Relaxed structures: Im-3m Li(110) on Pnma SrTa2O6(101)

11 cells of Li(110) on 1 of SrTa2O6(101), with [3-3-1] along [010]; the film is strained by +1.9% and −1.5% in the plane and +0.4% along its normal. The learned potential PET-MAD placed the film on the substrate, for up to three pairs of terminations. DFT then relaxed up to 6 Å on each side of the interface, with the rest of the substrate held and the rest of the film rigid, and the same atoms of each slab alone.

The interface (Li55O96Sr16Ta32), relaxed in r2SCAN+rVV10:
199
Lattice="7.6219 0 0 0 12.3511 0 0 0 44.8" pbc="T T F"
Sr 5.713 1.716 7.217
O 4.14 5.911 7.255
O 7.293 5.909 7.256
Sr 5.718 7.699 7.436
O 5.716 10.53 7.731
O 4.033 3.078 8.141
O 7.395 3.078 8.14
O 1.907 10.95 8.278
O 4.112 0.342 8.409
O 7.321 0.343 8.406
O 0.136 8.821 8.413
O 3.675 8.819 8.413
Ta 3.864 10.825 8.519
Ta 7.573 10.826 8.52
Ta 3.838 4.918 8.711
Ta 7.596 4.917 8.713
O 1.905 4.871 8.789
O 1.905 1.583 9.406
O 5.716 5.03 9.413
Ta 0.076 1.937 9.858
Ta 3.734 1.939 9.86
O 5.716 1.862 10.011
O 5.717 8.236 10.03
O 0.298 6.436 10.18
O 3.511 6.436 10.18
Ta 0.053 8.245 10.285
Ta 3.765 8.244 10.285
O 4.051 10.579 10.318
O 7.384 10.579 10.319
O 1.907 8.807 10.639
O 0.233 3.619 10.653
O 3.578 3.62 10.656
O 0.325 0.925 11.501
O 3.484 0.925 11.502
Sr 1.906 11.273 11.532
Sr 5.716 4.202 11.818
Sr 1.905 5.109 11.775
O 4.152 8.502 12.228
O 7.282 8.502 12.227
Sr 5.716 10.615 12.274
O 5.716 0.724 12.996
O 4.075 5.665 13.137
O 7.357 5.665 13.137
Ta 3.841 1.11 13.448
Ta 7.592 1.11 13.448
O 0.264 11.368 13.379
O 3.547 11.368 13.379
O 1.905 7.342 13.452
O 4.194 2.981 13.609
O 7.239 2.981 13.609
O 1.905 1.332 13.777
Ta 3.841 7.478 13.826
Ta 7.592 7.478 13.826
O 1.905 4.353 14.294
O 5.716 7.616 14.403
Ta 0.03 4.491 14.871
Ta 3.781 4.491 14.871
O 5.716 10.637 14.92
O 0.383 8.989 15.088
O 3.428 8.989 15.088
O 5.716 4.628 15.245
Ta 0.03 10.86 15.25
Ta 3.781 10.86 15.25
O 4.075 0.602 15.319
O 7.357 0.602 15.319
O 0.264 6.304 15.56
O 3.547 6.304 15.56
O 1.905 11.245 15.701
Sr 1.905 1.373 16.459
O 0.383 3.523 16.48
O 3.428 3.523 16.48
Sr 1.905 7.743 16.84
Sr 5.716 6.773 16.854
Sr 5.716 0.792 17.235
O 4.194 10.993 17.214
O 7.239 10.993 17.214
O 5.716 3.271 17.993
O 4.075 8.212 18.134
O 7.357 8.212 18.134
O 0.264 1.563 18.375
O 3.547 1.563 18.375
Ta 3.841 3.656 18.444
Ta 7.592 3.656 18.444
O 1.905 9.889 18.448
O 4.194 5.527 18.606
O 7.239 5.527 18.606
O 1.905 3.879 18.774
Ta 3.841 10.025 18.823
Ta 7.592 10.025 18.823
O 1.905 6.899 19.291
O 5.716 10.163 19.4
O 5.716 0.832 19.917
Ta 0.03 7.038 19.868
Ta 3.781 7.038 19.868
O 0.383 11.535 20.085
O 3.428 11.535 20.085
Ta 0.03 1.055 20.246
Ta 3.781 1.055 20.246
O 5.716 7.174 20.242
O 4.075 3.148 20.316
O 7.357 3.148 20.316
O 0.264 8.851 20.557
O 3.547 8.851 20.557
O 1.905 1.441 20.698
Sr 1.909 3.921 21.418
O 0.427 6.072 21.459
O 3.43 6.074 21.477
Sr 5.702 9.299 21.847
Sr 1.914 10.261 21.836
O 7.233 1.182 22.224
Sr 5.697 3.355 22.206
O 4.179 1.164 22.258
O 5.703 5.858 22.99
O 7.343 10.748 23.094
O 4.08 10.765 23.203
O 0.193 4.149 23.264
O 3.516 4.148 23.396
Ta 3.819 6.172 23.445
Ta 7.581 6.193 23.382
O 1.911 0.082 23.551
O 7.231 8.082 23.578
O 4.169 8.07 23.663
Ta 7.596 0.15 23.773
O 1.906 6.449 23.784
Ta 3.854 0.2 23.862
O 1.902 9.473 24.32
O 5.735 0.353 24.49
O 5.76 3.32 24.905
Ta 0.02 9.495 24.907
Ta 3.758 9.53 24.93
O 0.326 1.697 25.114
O 3.48 1.701 25.212
Ta 0.27 3.595 25.151
Ta 3.906 3.555 25.264
O 4.115 5.696 25.337
O 7.441 5.666 25.262
O 5.712 9.657 25.303
O 0.199 11.346 25.555
O 3.622 11.377 25.692
Li 6.002 1.667 25.851
O 1.964 3.948 25.916
Li 5.88 11.449 25.964
Li 5.831 5.674 26.186
Sr 1.907 6.527 26.315
O 0.418 8.542 26.461
O 3.334 8.786 26.625
Sr 1.772 0.481 26.72
Li 3.992 10.693 27.54
Li 1.7 9.28 27.631
Li 1.927 3.706 27.818
Li 6.875 8.19 27.839
Li 6.708 3.425 27.982
Li 4.122 8.033 28.132
Li 4.349 2.123 28.345
Li 4.414 4.917 28.388
Li 6.288 12.224 29.564
Li 0.08 5.471 29.91
Li 0.799 2.026 30.172
Li 1.536 10.95 30.229
Li 5.101 6.607 30.423
Li 2.207 7.502 30.353
Li 4.297 9.939 30.416
Li 3.473 0.766 30.463
Li 2.798 4.229 30.53
Li 7.061 8.874 30.509
Li 5.676 3.193 30.682
Li 1.198 0.354 32.83
Li 6.048 1.476 32.83
Li 3.276 2.599 32.83
Li 0.505 3.722 32.83
Li 5.355 4.845 32.83
Li 2.583 5.968 32.83
Li 7.434 7.091 32.83
Li 4.662 8.213 32.83
Li 1.891 9.336 32.83
Li 6.741 10.459 32.83
Li 3.969 11.582 32.83
Li 3.623 0.917 35.254
Li 0.851 2.04 35.254
Li 5.701 3.163 35.254
Li 2.93 4.285 35.254
Li 0.158 5.408 35.254
Li 5.008 6.531 35.254
Li 2.237 7.654 35.254
Li 7.087 8.777 35.254
Li 4.316 9.9 35.254
Li 1.544 11.023 35.254
Li 6.394 12.145 35.254
Li 1.193 0.355 37.623
Li 6.044 1.478 37.623
Li 3.272 2.601 37.623
Li 0.5 3.724 37.623
Li 5.351 4.846 37.623
Li 2.579 5.969 37.623
Li 7.43 7.092 37.623
Li 4.658 8.215 37.623
Li 1.886 9.338 37.623
Li 6.737 10.46 37.623
Li 3.965 11.583 37.623

The strained slab of Im-3m Li(110) alone (Li55), relaxed in r2SCAN+rVV10:
55
Lattice="7.6219 0 0 0 12.3511 0 0 0 23.04" pbc="T T F"
Li 1.211 0.367 6.73
Li 6.061 1.49 6.73
Li 3.29 2.612 6.73
Li 0.518 3.735 6.73
Li 5.369 4.858 6.73
Li 2.597 5.981 6.73
Li 7.447 7.104 6.73
Li 4.676 8.226 6.73
Li 1.904 9.349 6.73
Li 6.754 10.472 6.73
Li 3.983 11.595 6.73
Li 3.641 0.928 9.098
Li 0.869 2.051 9.098
Li 5.72 3.174 9.098
Li 2.948 4.297 9.098
Li 0.176 5.42 9.098
Li 5.027 6.543 9.098
Li 2.255 7.665 9.098
Li 7.106 8.788 9.098
Li 4.334 9.911 9.098
Li 1.562 11.034 9.098
Li 6.413 12.157 9.098
Li 1.217 0.365 11.517
Li 6.067 1.487 11.517
Li 3.295 2.61 11.517
Li 0.524 3.733 11.517
Li 5.374 4.856 11.517
Li 2.603 5.979 11.517
Li 7.453 7.102 11.517
Li 4.681 8.224 11.517
Li 1.91 9.347 11.517
Li 6.76 10.47 11.517
Li 3.988 11.593 11.517
Li 3.642 0.928 13.941
Li 0.87 2.051 13.941
Li 5.72 3.174 13.941
Li 2.949 4.296 13.941
Li 0.177 5.419 13.941
Li 5.027 6.542 13.941
Li 2.256 7.665 13.941
Li 7.106 8.788 13.941
Li 4.335 9.911 13.941
Li 1.563 11.033 13.941
Li 6.413 12.156 13.941
Li 1.212 0.366 16.31
Li 6.063 1.489 16.31
Li 3.291 2.612 16.31
Li 0.519 3.735 16.31
Li 5.37 4.857 16.31
Li 2.598 5.98 16.31
Li 7.449 7.103 16.31
Li 4.677 8.226 16.31
Li 1.905 9.349 16.31
Li 6.756 10.471 16.31
Li 3.984 11.594 16.31

The interface (Li55O96Sr16Ta32), relaxed in r2SCAN+rVV10:
199
Lattice="7.6219 0 0 0 12.3511 0 0 0 44.8" pbc="T T F"
Sr 1.905 2.705 7.193
O 4.163 5.93 7.297
O 7.266 5.927 7.293
Sr 5.716 7.763 7.442
O 5.715 10.528 7.814
O 4.02 3.101 8.172
O 7.411 3.101 8.169
O 1.906 10.972 8.258
O 0.148 8.823 8.44
O 3.662 8.82 8.44
O 1.904 4.75 8.549
O 4.074 0.354 8.603
O 7.359 0.354 8.602
Ta 3.874 10.859 8.558
Ta 7.56 10.859 8.559
Ta 3.875 4.948 8.767
Ta 7.556 4.947 8.764
O 1.905 1.737 9.354
O 5.716 5.062 9.479
Ta 0.003 1.956 9.891
Ta 3.812 1.956 9.892
O 5.716 8.165 10.037
O 0.393 6.432 10.156
O 3.416 6.431 10.159
O 5.717 1.972 10.266
Ta 0.062 8.245 10.287
Ta 3.755 8.244 10.286
O 4.047 10.534 10.357
O 7.387 10.535 10.357
O 0.234 3.675 10.655
O 3.576 3.675 10.659
O 1.906 8.806 10.673
O 0.368 0.952 11.521
O 3.442 0.952 11.52
Sr 1.906 11.264 11.559
Sr 1.905 5.093 11.841
Sr 5.716 4.187 11.865
O 4.156 8.481 12.241
O 7.277 8.48 12.24
Sr 5.716 10.596 12.298
O 5.716 0.724 13.018
O 4.075 5.665 13.159
O 7.357 5.665 13.159
O 0.264 11.368 13.4
O 3.547 11.368 13.4
Ta 3.841 1.11 13.469
Ta 7.592 1.11 13.469
O 1.905 7.342 13.473
O 4.194 2.981 13.631
O 7.239 2.981 13.631
O 1.905 1.332 13.799
Ta 3.841 7.478 13.847
Ta 7.592 7.478 13.847
O 1.905 4.353 14.316
O 5.716 7.616 14.424
Ta 0.03 4.491 14.893
Ta 3.781 4.491 14.893
O 5.716 10.637 14.941
O 0.383 8.989 15.109
O 3.428 8.989 15.109
O 4.075 0.602 15.34
O 7.357 0.602 15.34
O 5.716 4.628 15.267
Ta 0.03 10.86 15.271
Ta 3.781 10.86 15.271
O 0.264 6.304 15.581
O 3.547 6.304 15.581
O 1.905 11.245 15.722
Sr 1.905 1.373 16.48
O 0.383 3.523 16.502
O 3.428 3.523 16.502
Sr 5.716 6.773 16.875
Sr 1.905 7.743 16.862
O 4.194 10.993 17.235
O 7.239 10.993 17.235
Sr 5.716 0.792 17.257
O 5.716 3.271 18.015
O 4.075 8.212 18.156
O 7.357 8.212 18.156
O 0.264 1.563 18.397
O 3.547 1.563 18.397
Ta 3.841 3.656 18.466
Ta 7.592 3.656 18.466
O 1.905 9.889 18.47
O 4.194 5.527 18.628
O 7.239 5.527 18.628
O 1.905 3.879 18.796
Ta 3.841 10.025 18.844
Ta 7.592 10.025 18.844
O 1.905 6.899 19.312
O 5.716 10.163 19.421
O 5.716 0.832 19.938
Ta 0.03 7.038 19.89
Ta 3.781 7.038 19.89
O 0.383 11.535 20.106
O 3.428 11.535 20.106
Ta 0.03 1.055 20.268
Ta 3.781 1.055 20.268
O 4.075 3.148 20.337
O 7.357 3.148 20.337
O 5.716 7.174 20.264
O 0.264 8.851 20.578
O 3.547 8.851 20.578
O 1.905 1.441 20.719
Sr 1.9 3.913 21.479
O 0.375 6.051 21.491
O 3.416 6.063 21.483
Sr 1.892 10.29 21.845
Sr 5.716 9.307 21.857
O 4.197 1.232 22.228
Sr 5.734 3.36 22.221
O 7.248 1.191 22.253
O 5.71 5.845 23.012
O 4.082 10.785 23.127
O 7.321 10.772 23.195
O 3.593 4.143 23.375
Ta 3.844 6.245 23.44
O 1.894 0.096 23.484
O 0.196 4.107 23.458
Ta 7.592 6.127 23.47
O 4.179 8.126 23.61
O 7.214 8.05 23.691
Ta 3.842 0.223 23.798
O 1.901 6.439 23.763
Ta 7.586 0.223 23.858
O 1.868 9.443 24.338
O 5.704 0.403 24.431
Ta 3.714 9.613 24.883
Ta 7.604 9.553 24.899
O 3.394 1.727 25.1
O 0.403 1.72 25.174
Ta 3.719 3.572 25.224
O 5.685 3.472 25.315
O 4.051 5.771 25.301
Ta 0.094 3.562 25.448
O 7.407 5.708 25.371
O 5.677 9.756 25.369
O 3.478 11.443 25.556
O 0.286 11.407 25.658
Li 1.978 0.484 25.947
O 1.951 4.048 25.917
Li 5.713 5.503 26.116
Sr 1.911 6.688 26.302
O 3.52 8.648 26.481
O 0.3 8.732 26.572
Li 5.465 8.456 26.767
Sr 5.59 11.969 26.775
Li 0.955 10.546 27.331
Li 5.503 3.168 27.37
Li 2.351 3.828 27.819
Li 0.242 1.865 28.251
Li 7.552 8.158 28.339
Li 3.364 9.055 28.275
Li 7.3 4.647 28.669
Li 4.578 6.042 28.672
Li 3.308 1.556 29.217
Li 6.395 10.16 30.226
Li 0.999 12.116 30.185
Li 2.088 5.99 30.27
Li 5.998 1.175 30.411
Li 4.61 3.995 30.413
Li 3.735 11.192 30.395
Li 1.156 3.132 30.604
Li 6.858 6.653 30.606
Li 4.391 8.02 30.648
Li 1.535 9.005 30.612
Li 3.292 0.552 32.888
Li 0.521 1.675 32.888
Li 5.371 2.798 32.888
Li 2.6 3.921 32.888
Li 7.45 5.044 32.888
Li 4.678 6.166 32.888
Li 1.907 7.289 32.888
Li 6.757 8.412 32.888
Li 3.985 9.535 32.888
Li 1.214 10.658 32.888
Li 6.064 11.78 32.888
Li 5.717 1.115 35.311
Li 2.946 2.238 35.311
Li 0.174 3.361 35.311
Li 5.024 4.484 35.311
Li 2.253 5.607 35.311
Li 7.103 6.73 35.311
Li 4.332 7.853 35.311
Li 1.56 8.975 35.311
Li 6.41 10.098 35.311
Li 3.639 11.221 35.311
Li 0.867 12.344 35.311
Li 3.288 0.554 37.681
Li 0.517 1.676 37.681
Li 5.367 2.799 37.681
Li 2.595 3.922 37.681
Li 7.446 5.045 37.681
Li 4.674 6.168 37.681
Li 1.902 7.291 37.681
Li 6.753 8.413 37.681
Li 3.981 9.536 37.681
Li 1.21 10.659 37.681
Li 6.06 11.782 37.681

The interface (Li55O96Sr16Ta32), relaxed in r2SCAN+rVV10:
199
Lattice="7.6219 0 0 0 12.3511 0 0 0 44.8" pbc="T T F"
O 3.958 11.691 6.783
O 4.057 5.96 7.244
Sr 5.389 1.343 7.392
Sr 5.615 7.776 7.803
O 5.86 10.458 8.082
O 7.255 2.986 8.421
O 4.077 3.144 8.405
Ta 3.781 10.985 8.428
O 1.757 5.002 8.524
O 3.663 8.952 8.562
O 1.814 11.041 8.607
Ta 3.726 5.06 8.746
O 0.194 8.727 8.72
O 7.184 0.312 8.911
Ta 7.554 10.707 8.884
O 5.944 5.404 8.957
O 4.149 0.391 9.19
Ta 0.026 4.657 9.213
O 1.831 1.864 9.726
Ta 7.537 1.767 10.115
O 3.565 6.536 10.065
Ta 3.667 2.081 10.171
O 5.743 8.152 10.285
O 0.368 6.346 10.477
Ta 3.768 8.47 10.472
O 5.7 2.142 10.559
Ta 0.041 8.161 10.603
O 4.042 10.415 10.591
O 7.412 10.443 10.693
O 3.586 3.893 10.814
O 0.199 3.746 10.861
O 1.895 8.697 10.96
Sr 1.985 11.253 11.749
O 0.332 0.922 11.776
O 3.408 1.093 11.831
Sr 1.971 5.232 12.124
Sr 5.677 4.177 12.202
O 4.154 8.407 12.496
O 7.252 8.446 12.52
Sr 5.687 10.579 12.533
O 5.716 0.724 13.297
O 4.075 5.665 13.438
O 7.357 5.665 13.438
Ta 3.841 1.11 13.748
Ta 7.592 1.11 13.748
O 0.264 11.368 13.679
O 3.547 11.368 13.679
O 1.905 7.342 13.752
O 4.194 2.981 13.91
O 7.239 2.981 13.91
O 1.905 1.332 14.078
Ta 3.841 7.478 14.126
Ta 7.592 7.478 14.126
O 1.905 4.353 14.594
O 5.716 7.616 14.703
Ta 0.03 4.491 15.172
Ta 3.781 4.491 15.172
O 5.716 10.637 15.22
O 0.383 8.989 15.388
O 3.428 8.989 15.388
O 5.716 4.628 15.546
Ta 0.03 10.86 15.55
Ta 3.781 10.86 15.55
O 4.075 0.602 15.619
O 7.357 0.602 15.619
O 0.264 6.304 15.86
O 3.547 6.304 15.86
O 1.905 11.245 16.001
Sr 1.905 1.373 16.759
O 0.383 3.523 16.781
O 3.428 3.523 16.781
Sr 1.905 7.743 17.141
Sr 5.716 6.773 17.154
Sr 5.716 0.792 17.536
O 4.194 10.993 17.514
O 7.239 10.993 17.514
O 5.716 3.271 18.293
O 4.075 8.212 18.434
O 7.357 8.212 18.434
O 0.264 1.563 18.676
O 3.547 1.563 18.676
Ta 3.841 3.656 18.745
Ta 7.592 3.656 18.745
O 1.905 9.889 18.749
O 4.194 5.527 18.907
O 7.239 5.527 18.907
O 1.905 3.879 19.075
Ta 3.841 10.025 19.123
Ta 7.592 10.025 19.123
O 1.905 6.899 19.591
O 5.716 10.163 19.7
O 5.716 0.832 20.217
Ta 0.03 7.038 20.169
Ta 3.781 7.038 20.169
O 0.383 11.535 20.385
O 3.428 11.535 20.385
Ta 0.03 1.055 20.547
Ta 3.781 1.055 20.547
O 5.716 7.174 20.543
O 4.075 3.148 20.616
O 7.357 3.148 20.616
O 0.264 8.851 20.857
O 3.547 8.851 20.857
O 1.905 1.441 20.998
Sr 1.92 3.914 21.742
O 0.388 6.054 21.764
O 3.421 6.091 21.784
Sr 5.71 9.293 22.171
Sr 1.899 10.254 22.155
O 7.249 1.149 22.537
O 4.195 1.236 22.504
Sr 5.731 3.327 22.534
O 5.729 5.83 23.282
O 4.068 10.797 23.295
O 7.365 10.712 23.518
O 3.613 4.126 23.635
O 0.286 4.108 23.669
Ta 7.617 6.137 23.717
Ta 3.874 6.193 23.736
O 1.891 0.017 23.795
Ta 3.862 0.159 24.038
O 7.246 8.03 23.953
O 4.176 8.079 23.994
Ta 7.59 0.198 24.137
O 1.913 6.402 24.06
O 5.707 0.328 24.704
O 1.893 9.286 24.824
Ta 0.009 9.502 25.226
O 3.37 1.732 25.305
O 5.693 3.329 25.297
Ta 3.756 9.529 25.306
O 0.383 1.702 25.395
Ta 3.634 3.577 25.521
Ta 7.58 3.591 25.6
O 4.058 5.662 25.615
O 7.351 5.666 25.624
O 5.677 9.669 25.614
O 3.593 11.384 25.82
O 0.199 11.328 26.005
O 1.906 4.003 26.211
Li 5.669 11.535 26.229
Sr 1.915 6.713 26.517
Li 5.693 5.478 26.62
O 0.106 8.629 26.942
Sr 1.983 0.51 26.965
Li 5.791 2.326 27.124
Li 5.745 8.622 27.219
O 7.224 3.574 27.479
Li 0.197 10.388 27.883
Li 1.375 3.869 28.054
Li 3.306 9.309 28.485
Li 0.028 7.863 28.691
Li 3.903 3.151 28.87
Li 4.235 6.371 28.994
Li 4.902 12.189 29.006
Li 6.667 4.02 29.202
Li 7.605 12.298 30.483
Li 5.639 9.904 30.637
Li 1.494 5.796 30.661
Li 1.915 2.376 30.891
Li 2.853 11.503 30.873
Li 6.279 6.878 30.978
Li 0.897 9.283 30.976
Li 5.172 1.668 31.074
Li 3.41 8.023 31.141
Li 4.193 4.67 31.219
Li 2.498 0.777 33.381
Li 7.348 1.9 33.381
Li 4.577 3.023 33.381
Li 1.805 4.146 33.381
Li 6.656 5.269 33.381
Li 3.884 6.391 33.381
Li 1.112 7.514 33.381
Li 5.963 8.637 33.381
Li 3.191 9.76 33.381
Li 0.419 10.883 33.381
Li 5.27 12.005 33.381
Li 0.073 0.218 35.804
Li 4.923 1.341 35.804
Li 2.151 2.463 35.804
Li 7.002 3.586 35.804
Li 4.23 4.709 35.804
Li 1.458 5.832 35.804
Li 6.309 6.955 35.804
Li 3.537 8.078 35.804
Li 0.766 9.2 35.804
Li 5.616 10.323 35.804
Li 2.844 11.446 35.804
Li 2.494 0.779 38.174
Li 7.344 1.901 38.174
Li 4.573 3.024 38.174
Li 1.801 4.147 38.174
Li 6.651 5.27 38.174
Li 3.88 6.393 38.174
Li 1.108 7.516 38.174
Li 5.958 8.638 38.174
Li 3.187 9.761 38.174
Li 0.415 10.884 38.174
Li 5.266 12.007 38.174
